Relaxed structures from a DFT study of MoOCl4 adsorbed on Ru(0001), with a full layer of H in fcc hollows

They can include metastable forms and reference structures, such as a clean host or a free molecule. Learned potentials proposed many of the starting structures, and made any amorphous part.

A slab (Cl4H16MoORu64), relaxed in r2SCAN+rVV10 with the first 32 atoms held:
86
Lattice="10.788 0 0 -5.394 9.3427 0 0 0 28" pbc="T T F"
Ru 0 1.557 5
Ru 2.697 1.557 5
Ru 5.394 1.557 5
Ru 8.091 1.557 5
Ru -1.349 3.893 5
Ru 1.349 3.893 5
Ru 4.045 3.893 5
Ru 6.743 3.893 5
Ru -2.697 6.229 5
Ru 0 6.229 5
Ru 2.697 6.229 5
Ru 5.394 6.229 5
Ru -4.045 8.564 5
Ru -1.349 8.564 5
Ru 1.349 8.564 5
Ru 4.045 8.564 5
Ru 1.349 0.779 7.126
Ru 4.045 0.779 7.126
Ru 6.743 0.779 7.126
Ru 9.44 0.779 7.126
Ru 0 3.114 7.126
Ru 2.697 3.114 7.126
Ru 5.394 3.114 7.126
Ru 8.091 3.114 7.126
Ru -1.349 5.45 7.126
Ru 1.349 5.45 7.126
Ru 4.045 5.45 7.126
Ru 6.743 5.45 7.126
Ru -2.697 7.786 7.126
Ru 0 7.786 7.126
Ru 2.697 7.786 7.126
Ru 5.394 7.786 7.126
Ru 0.004 1.555 9.235
Ru 2.702 1.556 9.229
Ru 5.4 1.555 9.232
Ru 8.096 1.553 9.237
Ru -1.342 3.89 9.229
Ru 1.354 3.889 9.234
Ru 4.05 3.89 9.233
Ru 6.747 3.89 9.229
Ru -2.692 6.225 9.232
Ru 0.006 6.226 9.229
Ru 2.702 6.226 9.226
Ru 5.398 6.225 9.23
Ru -4.04 8.562 9.233
Ru -1.344 8.561 9.233
Ru 1.353 8.562 9.236
Ru 4.051 8.562 9.235
Ru 1.356 0.776 11.337
Ru 4.051 0.777 11.337
Ru 6.75 0.775 11.341
Ru 9.445 0.775 11.341
Ru 0.009 3.11 11.336
Ru 2.704 3.108 11.34
Ru 5.399 3.109 11.335
Ru 8.098 3.108 11.336
Ru -1.343 5.447 11.336
Ru 1.355 5.448 11.337
Ru 4.052 5.447 11.338
Ru 6.751 5.448 11.335
Ru -2.69 7.78 11.339
Ru 0.006 7.779 11.339
Ru 2.704 7.781 11.34
Ru 5.403 7.78 11.338
H 1.355 2.327 12.377
H 4.059 2.327 12.378
H -1.356 2.352 12.358
H 6.764 2.358 12.359
H -2.686 4.662 12.364
H 0.02 4.679 12.36
H 2.705 4.666 12.372
H 5.39 4.673 12.36
H -4.036 7.003 12.375
H -1.34 7.002 12.375
H 1.356 7.005 12.376
H 4.057 7.006 12.376
H -5.358 9.322 12.359
H -2.687 9.337 12.372
H -0.019 9.321 12.358
H 2.701 9.31 12.364
Cl 9.617 0.662 14.928
Cl 6.459 0.825 14.939
Cl -0.999 3.826 15.039
Cl 6.618 3.991 15.043
Mo 8.121 2.315 15.572
O 8.123 2.256 17.219

A slab (Cl4H16MoORu64), relaxed in r2SCAN+rVV10 with the first 32 atoms held:
86
Lattice="10.788 0 0 -5.394 9.3427 0 0 0 28" pbc="T T F"
Ru 0 1.557 5
Ru 2.697 1.557 5
Ru 5.394 1.557 5
Ru 8.091 1.557 5
Ru -1.349 3.893 5
Ru 1.349 3.893 5
Ru 4.045 3.893 5
Ru 6.743 3.893 5
Ru -2.697 6.229 5
Ru 0 6.229 5
Ru 2.697 6.229 5
Ru 5.394 6.229 5
Ru -4.045 8.564 5
Ru -1.349 8.564 5
Ru 1.349 8.564 5
Ru 4.045 8.564 5
Ru 1.349 0.779 7.126
Ru 4.045 0.779 7.126
Ru 6.743 0.779 7.126
Ru 9.44 0.779 7.126
Ru 0 3.114 7.126
Ru 2.697 3.114 7.126
Ru 5.394 3.114 7.126
Ru 8.091 3.114 7.126
Ru -1.349 5.45 7.126
Ru 1.349 5.45 7.126
Ru 4.045 5.45 7.126
Ru 6.743 5.45 7.126
Ru -2.697 7.786 7.126
Ru 0 7.786 7.126
Ru 2.697 7.786 7.126
Ru 5.394 7.786 7.126
Ru -0.02 1.542 9.213
Ru 2.725 1.545 9.213
Ru 5.394 1.553 9.236
Ru 8.098 1.556 9.235
Ru 1.353 3.92 9.217
Ru 6.745 3.889 9.229
Ru -2.696 6.223 9.223
Ru 0.006 6.224 9.235
Ru 2.698 6.223 9.236
Ru 5.397 6.227 9.226
Ru -1.345 8.565 9.233
Ru 1.355 8.564 9.227
Ru 4.048 8.562 9.233
Ru -1.344 3.891 9.268
Ru 4.048 3.89 9.264
Ru -4.043 8.565 9.26
H 1.347 2.336 10.43
Ru 1.356 0.708 11.346
Ru 4.072 0.761 11.341
Ru 6.749 0.776 11.334
Ru 9.432 0.766 11.341
Ru 5.411 3.108 11.341
Ru 8.086 3.106 11.348
Ru 6.747 5.448 11.332
Ru -1.348 5.452 11.345
Ru 1.354 5.487 11.339
Ru 4.056 5.455 11.34
Ru -2.687 7.775 11.339
Ru 0 7.781 11.33
Ru 2.709 7.784 11.336
Ru 5.391 7.771 11.345
Ru -0.022 3.135 11.386
Ru 2.717 3.12 11.41
H 2.742 4.726 12.349
H 4.1 2.322 12.367
H 6.749 2.324 12.389
H 9.402 2.318 12.378
H -2.689 4.666 12.376
H -0.035 4.724 12.365
H 5.397 4.664 12.37
H -4.036 7 12.372
H -1.337 7.003 12.383
H 1.357 7.039 12.368
H 4.049 7.002 12.389
H -2.656 9.302 12.38
H 0.01 9.338 12.378
H 2.705 9.333 12.376
H 5.372 9.315 12.382
Cl 1.439 2.516 13.538
O 1.264 5.421 14.559
Cl 3.974 3.661 15.191
Mo 1.762 4.145 15.498
Cl 0.048 2.922 16.373
Cl 2.168 5.168 17.48

A slab (Cl4H16MoORu64, net moment 0.5 μB), relaxed in r2SCAN+rVV10 with the first 32 atoms held:
86
Lattice="10.788 0 0 -5.394 9.3427 0 0 0 28" pbc="T T F"
Ru 0 1.557 5
Ru 2.697 1.557 5
Ru 5.394 1.557 5
Ru 8.091 1.557 5
Ru -1.349 3.893 5
Ru 1.349 3.893 5
Ru 4.045 3.893 5
Ru 6.743 3.893 5
Ru -2.697 6.229 5
Ru 0 6.229 5
Ru 2.697 6.229 5
Ru 5.394 6.229 5
Ru -4.045 8.564 5
Ru -1.349 8.564 5
Ru 1.349 8.564 5
Ru 4.045 8.564 5
Ru 1.349 0.779 7.126
Ru 4.045 0.779 7.126
Ru 6.743 0.779 7.126
Ru 9.44 0.779 7.126
Ru 0 3.114 7.126
Ru 2.697 3.114 7.126
Ru 5.394 3.114 7.126
Ru 8.091 3.114 7.126
Ru -1.349 5.45 7.126
Ru 1.349 5.45 7.126
Ru 4.045 5.45 7.126
Ru 6.743 5.45 7.126
Ru -2.697 7.786 7.126
Ru 0 7.786 7.126
Ru 2.697 7.786 7.126
Ru 5.394 7.786 7.126
Ru 0.006 1.556 9.229
Ru 2.703 1.556 9.229
Ru 5.4 1.554 9.237
Ru 8.094 1.555 9.242
Ru -1.344 3.888 9.235
Ru 1.353 3.891 9.234
Ru 4.051 3.89 9.223
Ru 6.748 3.89 9.236
Ru -2.692 6.226 9.233
Ru 0.007 6.225 9.227
Ru 2.701 6.226 9.234
Ru 5.399 6.225 9.229
Ru -4.041 8.562 9.232
Ru -1.344 8.561 9.232
Ru 1.355 8.563 9.234
Ru 4.05 8.56 9.229
Ru 1.356 0.773 11.334
Ru 4.05 0.775 11.338
Ru 6.75 0.775 11.347
Ru 9.445 0.776 11.335
Ru 0.008 3.112 11.336
Ru 2.706 3.11 11.336
Ru 5.4 3.111 11.34
Ru 8.098 3.11 11.347
Ru -1.339 5.447 11.336
Ru 1.352 5.448 11.34
Ru 4.054 5.445 11.336
Ru 6.748 5.449 11.338
Ru -2.691 7.783 11.339
Ru 0.007 7.779 11.336
Ru 2.703 7.78 11.336
Ru 5.402 7.782 11.334
H -1.326 2.301 12.355
H 1.378 2.337 12.358
H 4.056 2.327 12.376
H 6.718 2.349 12.361
H -2.688 4.714 12.354
H 0.001 4.667 12.377
H 2.705 4.667 12.371
H 5.407 4.667 12.376
H -4.036 7.003 12.374
H -1.339 7.002 12.372
H 1.354 7.009 12.377
H 4.057 6.983 12.359
H -5.387 9.341 12.362
H -2.689 9.337 12.374
H -0.032 9.315 12.355
H 2.74 9.338 12.354
Cl 6.613 0.578 14.82
Cl 8.148 3.353 14.82
Cl 0.147 1.822 14.979
Cl 3.998 8.374 14.982
Mo 8.758 1.204 15.509
O 8.682 1.246 17.153

A slab (Cl4H16MoORu64, net moment 0.4 μB), relaxed in rev-vdW-DF2 with the first 32 atoms held:
86
Lattice="10.8452 0 0 -5.4226 9.3922 0 0 0 28.1484" pbc="T T F"
Ru 0 1.565 5.027
Ru 2.711 1.565 5.027
Ru 5.423 1.565 5.027
Ru 8.134 1.565 5.027
Ru -1.356 3.914 5.027
Ru 1.356 3.914 5.027
Ru 4.066 3.914 5.027
Ru 6.779 3.914 5.027
Ru -2.711 6.262 5.027
Ru 0 6.262 5.027
Ru 2.711 6.262 5.027
Ru 5.423 6.262 5.027
Ru -4.066 8.609 5.027
Ru -1.356 8.609 5.027
Ru 1.356 8.609 5.027
Ru 4.066 8.609 5.027
Ru 1.356 0.783 7.164
Ru 4.066 0.783 7.164
Ru 6.779 0.783 7.164
Ru 9.49 0.783 7.164
Ru 0 3.131 7.164
Ru 2.711 3.131 7.164
Ru 5.423 3.131 7.164
Ru 8.134 3.131 7.164
Ru -1.356 5.479 7.164
Ru 1.356 5.479 7.164
Ru 4.066 5.479 7.164
Ru 6.779 5.479 7.164
Ru -2.711 7.827 7.164
Ru 0 7.827 7.164
Ru 2.711 7.827 7.164
Ru 5.423 7.827 7.164
Ru 0.006 1.563 9.278
Ru 2.716 1.563 9.28
Ru 5.427 1.563 9.279
Ru 8.139 1.563 9.285
Ru -1.351 3.91 9.282
Ru 1.362 3.912 9.279
Ru 4.071 3.911 9.278
Ru 6.784 3.91 9.283
Ru -2.706 6.26 9.281
Ru 0.006 6.257 9.277
Ru 2.716 6.26 9.285
Ru 5.427 6.257 9.277
Ru -4.061 8.607 9.279
Ru -1.351 8.607 9.28
Ru 1.362 8.607 9.282
Ru 4.071 8.607 9.281
Ru 1.364 0.779 11.393
Ru 4.071 0.778 11.394
Ru 6.786 0.781 11.396
Ru 9.494 0.781 11.394
Ru 0.007 3.127 11.396
Ru 2.718 3.126 11.397
Ru 5.428 3.127 11.396
Ru 8.141 3.126 11.4
Ru -1.348 5.476 11.397
Ru 1.36 5.476 11.398
Ru 4.075 5.476 11.397
Ru 6.784 5.476 11.397
Ru -2.705 7.824 11.397
Ru 0.007 7.823 11.396
Ru 2.718 7.822 11.398
Ru 5.429 7.824 11.394
H 8.147 0.017 12.431
H -1.328 2.341 12.431
H 1.364 2.344 12.44
H 4.076 2.342 12.442
H 6.767 2.348 12.432
H -2.703 4.715 12.433
H 0.004 4.689 12.444
H 2.72 4.695 12.441
H 5.435 4.689 12.444
H -4.059 7.042 12.441
H -1.347 7.04 12.441
H 1.35 7.035 12.441
H 4.091 7.032 12.438
H -5.412 9.374 12.428
H -2.703 9.387 12.443
H -0.004 9.372 12.427
Cl 6.018 0.835 15.069
Cl -0.336 0.961 15.107
Cl 8.199 3.14 15.053
Cl 2.901 8.035 15.11
Mo 8.26 0.897 15.684
O 8.245 0.918 17.346

A slab (Cl4H16MoORu64, net moment 0.4 μB), relaxed in vdW-DF2 with the first 32 atoms held:
86
Lattice="11.1785 0 0 -5.5893 9.6809 0 0 0 29.0136" pbc="T T F"
Ru 0 1.613 5.181
Ru 2.795 1.613 5.181
Ru 5.589 1.613 5.181
Ru 8.384 1.613 5.181
Ru -1.398 4.034 5.181
Ru 1.398 4.034 5.181
Ru 4.191 4.034 5.181
Ru 6.987 4.034 5.181
Ru -2.795 6.455 5.181
Ru 0 6.455 5.181
Ru 2.795 6.455 5.181
Ru 5.589 6.455 5.181
Ru -4.191 8.874 5.181
Ru -1.398 8.874 5.181
Ru 1.398 8.874 5.181
Ru 4.191 8.874 5.181
Ru 1.398 0.807 7.384
Ru 4.191 0.807 7.384
Ru 6.987 0.807 7.384
Ru 9.782 0.807 7.384
Ru 0 3.227 7.384
Ru 2.795 3.227 7.384
Ru 5.589 3.227 7.384
Ru 8.384 3.227 7.384
Ru -1.398 5.647 7.384
Ru 1.398 5.647 7.384
Ru 4.191 5.647 7.384
Ru 6.987 5.647 7.384
Ru -2.795 8.068 7.384
Ru 0 8.068 7.384
Ru 2.795 8.068 7.384
Ru 5.589 8.068 7.384
Ru 0.006 1.612 9.567
Ru 2.801 1.612 9.564
Ru 5.595 1.61 9.567
Ru 8.39 1.61 9.569
Ru -1.39 4.03 9.566
Ru 1.402 4.03 9.57
Ru 4.197 4.031 9.564
Ru 6.991 4.031 9.564
Ru -2.789 6.451 9.565
Ru 0.007 6.451 9.563
Ru 2.8 6.45 9.564
Ru 5.594 6.45 9.564
Ru -4.186 8.871 9.565
Ru -1.392 8.871 9.567
Ru 1.403 8.872 9.568
Ru 4.197 8.87 9.564
Ru 1.404 0.804 11.746
Ru 4.197 0.805 11.749
Ru 6.993 0.804 11.75
Ru 9.786 0.803 11.743
Ru 0.007 3.224 11.749
Ru 2.801 3.221 11.749
Ru 5.594 3.224 11.747
Ru 8.389 3.222 11.743
Ru -1.39 5.644 11.747
Ru 1.401 5.646 11.749
Ru 4.199 5.645 11.749
Ru 6.992 5.646 11.744
Ru -2.789 8.064 11.749
Ru 0.006 8.063 11.749
Ru 2.801 8.063 11.747
Ru 5.597 8.062 11.744
H 1.414 2.409 12.765
H 4.2 2.416 12.771
H 6.984 2.432 12.754
H 9.768 2.408 12.754
H 2.797 4.837 12.767
H 5.594 4.838 12.768
H -2.784 4.851 12.751
H 0.004 4.853 12.766
H -4.186 7.258 12.77
H -1.394 7.258 12.769
H 1.403 7.262 12.771
H 4.197 7.258 12.768
H -5.571 9.679 12.752
H -2.79 9.677 12.769
H -0.011 9.669 12.762
H 2.806 9.665 12.755
Cl 10.179 0.001 15.581
Cl 7.053 0.866 15.565
Cl -0.13 3.13 15.585
Cl 7.917 3.992 15.583
Mo 9.049 1.997 16.204
O 9.043 1.993 17.886
